Relaxed structures from a DFT study of interstitial C at the 30° Shockley partial in Si (Fd-3m)

They can include metastable forms and reference structures, such as a clean host or a free molecule. Learned potentials proposed many of the starting structures, and made any amorphous part.

The defect in the perfect supercell (CSi576), relaxed in r2SCAN:
577
Lattice="20.0042 -18.8602 0 20.0042 18.8602 0 0 0 15.3993" pbc="T T T"
Si 11.106 -10.202 0.002
Si 13.335 -9.434 0
Si 13.338 -7.076 0
Si 20.003 -7.085 -0.001
Si 8.892 -6.282 0.001
Si 15.56 -6.292 0
Si 22.226 -6.296 -0.001
Si 35.625 -4.006 0.047
Si 8.895 -3.925 0.001
Si 15.56 -3.934 0
Si 22.226 -3.938 -0.001
Si 4.456 -3.144 0.001
Si 11.117 -3.143 0
Si 17.782 -3.149 0
Si 24.448 -3.148 0
Si 4.458 -0.787 0.003
Si 11.115 -0.785 0
Si 17.777 -0.791 0
Si 24.43 -0.79 0.002
Si 30.988 -0.761 0.036
Si 37.879 -0.819 0.049
Si 0.066 -0.016 0.025
Si 6.676 0.003 0.001
Si 13.336 0 0
Si 19.998 -0.006 0
Si 26.645 0.004 0.007
Si 6.669 2.361 0
Si 13.334 2.358 0
Si 19.998 2.351 0
Si 26.652 2.361 0.003
Si 33.27 2.473 0.039
Si 8.891 3.148 0
Si 15.555 3.143 0
Si 22.218 3.14 0.001
Si 28.869 3.157 0.008
Si 8.893 5.506 -0.001
Si 15.557 5.5 0
Si 22.222 5.496 0.001
Si 28.88 5.513 0.003
Si 11.114 6.294 -0.002
Si 17.782 6.278 0.001
Si 24.443 6.287 0.001
Si 31.1 6.306 0.007
Si 17.788 8.633 0.003
Si 24.448 8.644 0.001
Si 20.009 9.421 0.001
Si 26.669 9.434 0.001
Si 20.015 11.777 0.002
Si 26.674 11.79 0.001
Si 15.595 12.517 0.025
Si 22.235 12.569 0.001
Si 22.241 14.925 0.002
Si 17.829 15.683 0.03
Si 33.138 0.145 0.155
Si 18.886 -15.73 1.92
Si 18.888 -13.372 1.922
Si 25.56 -13.359 1.924
Si 14.443 -12.586 1.922
Si 21.111 -12.582 1.923
Si 14.447 -10.226 1.922
Si 21.115 -10.224 1.923
Si 27.787 -10.212 1.923
Si 9.997 -9.421 1.928
Si 16.67 -9.442 1.922
Si 23.339 -9.435 1.923
Si 10.003 -7.065 1.926
Si 16.671 -7.082 1.923
Si 23.342 -7.077 1.923
Si 30.014 -7.065 1.922
Si 12.227 -6.288 1.925
Si 18.893 -6.296 1.924
Si 25.566 -6.288 1.922
Si 32.237 -6.277 1.92
Si 5.565 -3.928 1.926
Si 12.229 -3.93 1.924
Si 18.892 -3.937 1.924
Si 25.566 -3.931 1.922
Si 32.233 -3.918 1.921
Si 21.114 -3.152 1.924
Si 7.785 -3.138 1.925
Si 14.45 -3.146 1.925
Si 27.79 -3.14 1.921
Si 34.458 -3.147 1.905
Si 1.152 -0.799 1.947
Si 7.785 -0.782 1.926
Si 14.447 -0.788 1.924
Si 21.105 -0.794 1.925
Si 27.733 -0.784 1.944
Si 34.45 -0.786 1.896
Si 3.362 -0.003 1.938
Si 10.006 0.003 1.925
Si 16.666 -0.003 1.924
Si 23.324 -0.004 1.928
Si 36.679 -0.007 1.906
Si 36.664 2.347 1.921
Si 3.331 2.354 1.923
Si 10.002 2.361 1.925
Si 16.665 2.355 1.925
Si 23.326 2.353 1.926
Si 29.974 2.377 1.939
Si 5.553 3.145 1.924
Si 12.223 3.146 1.925
Si 18.887 3.137 1.925
Si 25.546 3.145 1.929
Si 12.224 5.505 1.924
Si 18.891 5.494 1.927
Si 25.552 5.502 1.926
Si 32.206 5.545 1.945
Si 7.779 6.29 1.924
Si 14.446 6.291 1.924
Si 21.112 6.281 1.926
Si 27.772 6.294 1.929
Si 14.45 8.649 1.923
Si 21.118 8.638 1.926
Si 27.78 8.65 1.926
Si 10.005 9.437 1.923
Si 16.682 9.405 1.937
Si 23.339 9.428 1.926
Si 16.696 11.753 1.947
Si 23.344 11.785 1.926
Si 18.914 12.551 1.936
Si 25.565 12.575 1.926
Si 18.93 14.904 1.943
Si 21.143 15.705 1.936
Si 29.934 0.019 1.969
Si 32.182 3.203 1.971
Si 19.999 -16.511 3.848
Si 22.223 -15.722 3.849
Si 15.554 -13.366 3.85
Si 22.224 -13.364 3.849
Si 17.779 -12.583 3.848
Si 24.447 -12.576 3.849
Si 17.781 -10.225 3.849
Si 24.45 -10.218 3.849
Si 13.336 -9.434 3.849
Si 20.004 -9.438 3.849
Si 26.673 -9.43 3.849
Si 13.339 -7.076 3.849
Si 20.006 -7.08 3.849
Si 26.676 -7.072 3.849
Si 8.892 -6.278 3.849
Si 15.562 -6.293 3.849
Si 22.229 -6.293 3.849
Si 28.899 -6.284 3.848
Si 8.897 -3.923 3.849
Si 15.56 -3.935 3.85
Si 22.228 -3.936 3.849
Si 28.896 -3.926 3.849
Si 35.567 -3.922 3.842
Si 11.12 -3.143 3.85
Si 17.782 -3.15 3.85
Si 24.45 -3.148 3.849
Si 31.119 -3.139 3.849
Si 11.119 -0.785 3.849
Si 17.774 -0.792 3.849
Si 37.78 -0.794 3.843
Si 13.338 0 3.849
Si 19.994 -0.008 3.848
Si 33.338 -0.001 3.837
Si 19.996 2.348 3.849
Si 6.667 2.36 3.85
Si 13.334 2.358 3.85
Si 8.89 3.147 3.849
Si 15.555 3.143 3.85
Si 22.216 3.138 3.849
Si 35.557 3.138 3.849
Si 8.89 5.504 3.849
Si 15.556 5.501 3.85
Si 22.222 5.495 3.849
Si 11.113 6.291 3.849
Si 24.441 6.287 3.849
Si 11.115 8.649 3.849
Si 24.449 8.643 3.849
Si 13.338 9.436 3.849
Si 26.669 9.435 3.849
Si 13.341 11.794 3.848
Si 26.677 11.791 3.849
Si 15.565 12.576 3.846
Si 17.792 15.709 3.846
Si 20.004 18.852 3.847
Si 11.106 -10.196 3.858
Si 4.46 -3.144 3.855
Si 4.464 -0.787 3.86
Si 24.425 -0.791 3.857
Si 31.109 -0.781 3.85
Si 6.681 0.003 3.855
Si 26.639 0.003 3.866
Si 26.652 2.361 3.856
Si 33.331 2.361 3.851
Si 28.87 3.157 3.861
Si 28.881 5.513 3.856
Si 17.783 6.274 3.855
Si 31.099 6.314 3.867
Si 17.789 8.627 3.86
Si 20.01 9.418 3.855
Si 20.019 11.773 3.859
Si 22.238 12.566 3.855
Si 22.246 14.923 3.859
Si 18.889 -15.725 5.775
Si 18.89 -13.367 5.775
Si 25.559 -13.36 5.775
Si 14.443 -12.577 5.775
Si 21.113 -12.58 5.775
Si 14.446 -10.22 5.775
Si 21.115 -10.222 5.775
Si 27.785 -10.214 5.775
Si 9.993 -9.408 5.775
Si 16.671 -9.438 5.775
Si 23.338 -9.434 5.775
Si 10.001 -7.057 5.775
Si 16.672 -7.08 5.775
Si 23.34 -7.077 5.775
Si 30.01 -7.069 5.775
Si 12.228 -6.288 5.775
Si 18.895 -6.294 5.775
Si 25.563 -6.289 5.775
Si 32.233 -6.282 5.775
Si 5.573 -3.93 5.775
Si 12.229 -3.931 5.775
Si 18.893 -3.937 5.775
Si 25.561 -3.931 5.775
Si 32.233 -3.924 5.774
Si 21.116 -3.151 5.775
Si 7.791 -3.139 5.775
Si 14.451 -3.147 5.775
Si 27.782 -3.142 5.775
Si 34.458 -3.142 5.774
Si 1.11 -0.79 5.775
Si 7.795 -0.782 5.775
Si 14.446 -0.789 5.775
Si 21.097 -0.794 5.775
Si 27.773 -0.785 5.775
Si 34.445 -0.783 5.775
Si 3.336 -0.002 5.775
Si 10.013 0.003 5.775
Si 16.666 -0.004 5.775
Si 23.312 -0.004 5.775
Si 29.998 0.005 5.775
Si 36.674 -0.008 5.775
Si 36.669 2.349 5.775
Si 3.331 2.355 5.775
Si 10.002 2.361 5.775
Si 16.664 2.354 5.775
Si 23.322 2.354 5.775
Si 29.994 2.363 5.775
Si 5.554 3.143 5.775
Si 12.223 3.147 5.775
Si 18.889 3.131 5.775
Si 25.54 3.148 5.775
Si 32.218 3.145 5.776
Si 12.224 5.505 5.775
Si 18.894 5.484 5.775
Si 25.549 5.505 5.775
Si 32.222 5.506 5.775
Si 7.778 6.288 5.775
Si 14.446 6.29 5.775
Si 21.114 6.276 5.775
Si 27.768 6.299 5.775
Si 14.448 8.648 5.774
Si 21.122 8.631 5.775
Si 27.778 8.654 5.775
Si 10.004 9.434 5.775
Si 16.672 9.43 5.775
Si 23.342 9.424 5.775
Si 16.674 11.791 5.774
Si 23.351 11.78 5.775
Si 18.9 12.568 5.775
Si 25.57 12.574 5.775
Si 18.899 14.927 5.775
Si 21.123 15.712 5.775
Si 19.999 -16.511 7.702
Si 22.223 -15.722 7.701
Si 15.554 -13.366 7.7
Si 22.224 -13.364 7.701
Si 17.779 -12.583 7.702
Si 24.447 -12.576 7.7
Si 11.106 -10.196 7.692
Si 17.781 -10.225 7.701
Si 24.45 -10.218 7.7
Si 13.336 -9.434 7.701
Si 20.004 -9.438 7.701
Si 26.673 -9.43 7.7
Si 13.339 -7.076 7.701
Si 20.006 -7.08 7.701
Si 26.676 -7.072 7.7
Si 8.892 -6.278 7.702
Si 15.562 -6.293 7.701
Si 22.229 -6.293 7.701
Si 28.899 -6.284 7.701
Si 8.897 -3.923 7.702
Si 15.56 -3.935 7.7
Si 22.227 -3.936 7.701
Si 28.896 -3.926 7.7
Si 35.567 -3.922 7.706
Si 4.46 -3.144 7.695
Si 11.12 -3.143 7.7
Si 17.782 -3.15 7.7
Si 24.45 -3.148 7.701
Si 31.119 -3.139 7.701
Si 4.464 -0.787 7.69
Si 11.119 -0.785 7.701
Si 17.774 -0.792 7.701
Si 24.425 -0.791 7.692
Si 31.109 -0.782 7.699
Si 37.779 -0.794 7.707
Si 6.681 0.003 7.695
Si 13.338 0 7.7
Si 19.994 -0.008 7.702
Si 26.638 0.003 7.684
Si 33.339 -0.002 7.715
Si 19.996 2.348 7.701
Si 6.667 2.36 7.7
Si 13.334 2.358 7.7
Si 26.652 2.361 7.694
Si 33.331 2.36 7.7
Si 8.89 3.147 7.7
Si 15.555 3.143 7.7
Si 22.216 3.138 7.701
Si 35.557 3.137 7.701
Si 28.87 3.157 7.689
Si 8.89 5.504 7.7
Si 15.556 5.501 7.7
Si 22.222 5.495 7.701
Si 28.881 5.513 7.694
Si 11.113 6.291 7.7
Si 17.783 6.273 7.694
Si 24.441 6.287 7.701
Si 31.099 6.313 7.684
Si 11.115 8.649 7.701
Si 17.789 8.627 7.689
Si 24.449 8.643 7.701
Si 13.338 9.435 7.701
Si 20.01 9.417 7.695
Si 26.669 9.435 7.701
Si 13.341 11.794 7.701
Si 20.019 11.773 7.69
Si 26.677 11.791 7.701
Si 15.565 12.575 7.702
Si 22.238 12.566 7.695
Si 22.246 14.923 7.691
Si 17.792 15.709 7.703
Si 20.004 18.852 7.703
Si 18.886 -15.73 9.63
Si 18.888 -13.372 9.628
Si 25.56 -13.359 9.626
Si 14.443 -12.586 9.629
Si 21.111 -12.582 9.627
Si 14.447 -10.226 9.628
Si 21.115 -10.224 9.626
Si 27.787 -10.212 9.626
Si 9.997 -9.421 9.622
Si 16.67 -9.442 9.627
Si 23.339 -9.435 9.626
Si 10.003 -7.065 9.624
Si 16.671 -7.083 9.626
Si 23.342 -7.077 9.626
Si 30.014 -7.065 9.627
Si 12.227 -6.288 9.625
Si 18.893 -6.296 9.626
Si 25.566 -6.288 9.627
Si 32.237 -6.277 9.629
Si 5.565 -3.928 9.624
Si 12.229 -3.93 9.625
Si 18.892 -3.938 9.626
Si 25.566 -3.931 9.627
Si 32.234 -3.918 9.628
Si 21.114 -3.152 9.626
Si 7.785 -3.138 9.625
Si 14.45 -3.146 9.625
Si 27.79 -3.14 9.628
Si 34.459 -3.148 9.644
Si 1.153 -0.799 9.602
Si 7.785 -0.782 9.624
Si 14.447 -0.788 9.626
Si 21.106 -0.794 9.625
Si 27.732 -0.784 9.606
Si 3.362 -0.003 9.612
Si 10.006 0.003 9.624
Si 16.666 -0.003 9.626
Si 23.324 -0.004 9.622
Si 29.934 0.019 9.581
Si 36.679 -0.008 9.644
Si 36.664 2.347 9.628
Si 3.331 2.354 9.626
Si 10.002 2.361 9.625
Si 16.665 2.355 9.625
Si 23.326 2.353 9.624
Si 29.974 2.376 9.612
Si 5.553 3.145 9.626
Si 12.223 3.146 9.625
Si 18.887 3.137 9.624
Si 25.545 3.145 9.622
Si 32.182 3.201 9.581
Si 12.224 5.505 9.625
Si 18.891 5.494 9.623
Si 25.552 5.502 9.624
Si 32.206 5.544 9.606
Si 7.779 6.29 9.626
Si 14.446 6.29 9.626
Si 21.112 6.281 9.624
Si 27.772 6.294 9.621
Si 14.45 8.649 9.626
Si 21.118 8.638 9.623
Si 27.78 8.65 9.624
Si 10.005 9.437 9.626
Si 16.683 9.405 9.611
Si 23.339 9.428 9.624
Si 16.697 11.752 9.601
Si 23.344 11.785 9.623
Si 18.914 12.551 9.613
Si 25.565 12.575 9.624
Si 18.931 14.904 9.606
Si 21.144 15.705 9.614
Si 34.45 -0.787 9.656
Si 33.136 0.142 11.397
Si 11.106 -10.202 11.548
Si 13.335 -9.434 11.55
Si 8.892 -6.282 11.549
Si 35.627 -4.01 11.498
Si 8.895 -3.925 11.549
Si 4.456 -3.144 11.549
Si 11.117 -3.143 11.55
Si 24.448 -3.148 11.55
Si 4.458 -0.787 11.547
Si 11.115 -0.785 11.55
Si 17.777 -0.791 11.55
Si 24.43 -0.79 11.548
Si 30.985 -0.762 11.514
Si 37.882 -0.82 11.499
Si 0.067 -0.016 11.524
Si 6.677 0.003 11.549
Si 13.336 0 11.55
Si 19.998 -0.006 11.549
Si 26.645 0.004 11.543
Si 6.669 2.361 11.55
Si 13.334 2.358 11.55
Si 19.998 2.351 11.549
Si 26.652 2.361 11.547
Si 33.27 2.471 11.514
Si 15.555 3.143 11.55
Si 22.218 3.139 11.549
Si 28.869 3.157 11.542
Si 15.557 5.5 11.549
Si 22.222 5.496 11.549
Si 28.88 5.513 11.547
Si 17.782 6.278 11.549
Si 24.443 6.287 11.549
Si 31.1 6.306 11.543
Si 17.788 8.633 11.546
Si 24.448 8.644 11.549
Si 20.009 9.421 11.549
Si 26.669 9.434 11.549
Si 20.015 11.777 11.548
Si 26.674 11.79 11.549
Si 15.596 12.514 11.523
Si 22.235 12.568 11.549
Si 22.241 14.925 11.548
Si 17.829 15.683 11.519
Si 19.997 -16.525 11.552
Si 22.219 -15.723 11.554
Si 15.549 -13.391 11.558
Si 22.224 -13.367 11.552
Si 17.77 -12.599 11.555
Si 24.448 -12.574 11.552
Si 17.777 -10.236 11.553
Si 24.453 -10.217 11.551
Si 19.999 -9.445 11.551
Si 26.677 -9.424 11.552
Si 13.338 -7.076 11.55
Si 20.003 -7.085 11.551
Si 26.684 -7.066 11.553
Si 15.56 -6.292 11.55
Si 22.226 -6.296 11.55
Si 28.91 -6.271 11.554
Si 15.56 -3.934 11.55
Si 22.226 -3.938 11.55
Si 28.918 -3.913 11.557
Si 17.782 -3.149 11.55
Si 31.147 -3.113 11.561
Si 8.891 3.148 11.55
Si 35.541 3.102 11.56
Si 8.893 5.506 11.55
Si 11.114 6.293 11.551
Si 11.12 8.653 11.551
Si 13.339 9.441 11.553
Si 13.354 11.801 11.551
Si 18.814 -15.824 13.474
Si 18.855 -13.438 13.475
Si 25.568 -13.35 13.474
Si 14.439 -12.583 13.475
Si 21.085 -12.616 13.475
Si 14.445 -10.224 13.475
Si 21.101 -10.248 13.474
Si 27.805 -10.191 13.474
Si 9.996 -9.421 13.475
Si 16.668 -9.44 13.475
Si 23.327 -9.448 13.474
Si 30.033 -9.388 13.474
Si 10.001 -7.066 13.475
Si 16.671 -7.081 13.475
Si 23.335 -7.087 13.474
Si 30.063 -7.013 13.474
Si 12.226 -6.288 13.475
Si 18.893 -6.295 13.475
Si 25.559 -6.293 13.474
Si 32.301 -6.182 13.474
Si 5.565 -3.929 13.475
Si 12.227 -3.93 13.475
Si 18.892 -3.937 13.475
Si 25.561 -3.934 13.475
Si 32.386 -3.775 13.474
Si 21.114 -3.15 13.475
Si 7.785 -3.14 13.475
Si 14.449 -3.146 13.475
Si 27.783 -3.14 13.474
Si 34.758 -3.131 13.47
C 35.336 -1.415 13.465
Si 1.139 -0.796 13.475
Si 7.785 -0.783 13.475
Si 14.446 -0.788 13.474
Si 21.106 -0.793 13.474
Si 27.741 -0.782 13.475
Si 33.924 -0.409 13.476
Si 36.762 -0.298 13.473
Si 3.353 -0.002 13.475
Si 10.006 0.002 13.475
Si 16.667 -0.003 13.474
Si 23.325 -0.003 13.475
Si 29.946 0.027 13.475
Si 36.577 2.154 13.475
Si 3.337 2.357 13.475
Si 10.002 2.36 13.475
Si 16.666 2.355 13.474
Si 23.327 2.354 13.475
Si 29.968 2.38 13.475
Si 12.223 3.146 13.475
Si 18.889 3.137 13.475
Si 25.546 3.146 13.475
Si 5.56 3.15 13.475
Si 32.179 3.185 13.475
Si 12.225 5.504 13.474
Si 18.892 5.494 13.475
Si 25.552 5.503 13.475
Si 32.206 5.534 13.475
Si 7.789 6.304 13.474
Si 14.447 6.289 13.474
Si 21.113 6.281 13.475
Si 27.772 6.294 13.475
Si 14.452 8.647 13.474
Si 21.118 8.637 13.474
Si 27.779 8.65 13.475
Si 16.68 9.416 13.474
Si 23.339 9.428 13.475
Si 16.69 11.767 13.474
Si 23.344 11.784 13.475
Si 18.908 12.563 13.474
Si 25.565 12.575 13.475
Si 18.913 14.918 13.474
Si 21.132 15.708 13.475
Si 19.997 -16.525 15.397
Si 22.218 -15.723 15.395
Si 15.549 -13.391 15.392
Si 22.224 -13.367 15.397
Si 17.77 -12.598 15.394
Si 24.447 -12.574 15.397
Si 17.778 -10.236 15.396
Si 24.453 -10.217 15.397
Si 19.999 -9.445 15.398
Si 26.677 -9.424 15.397
Si 26.685 -7.066 15.395
Si 28.911 -6.271 15.394
Si 28.918 -3.913 15.391
Si 31.147 -3.112 15.387
Si 35.54 3.102 15.389
Si 11.12 8.653 15.398
Si 13.339 9.441 15.395
Si 13.354 11.802 15.397
